Relaxed structures from a DFT study of gaseous SiMe(OH)3; name: trihydroxy(methyl)silane

They can include metastable forms and fragments. An ion may have rearranged or come apart. Learned potentials proposed many of the starting structures.

The cation of SiMe(OH)3 (1 C, 6 H, 3 O and 1 Si atoms, charge +1, doublet), relaxed in ωB97X-D3(BJ):
11
pbc="F F F"
Si 0.58 0.206 -0.224
C -1.38 -0.489 0.531
H -1.263 -0.197 1.573
H -2.021 0.123 -0.1
H -1.278 -1.543 0.284
O 1.526 -0.486 0.85
H 1.998 -1.317 0.722
O 0.532 -0.432 -1.678
H 0.282 0.037 -2.482
O 0.356 1.774 -0.101
H 0.668 2.324 0.626
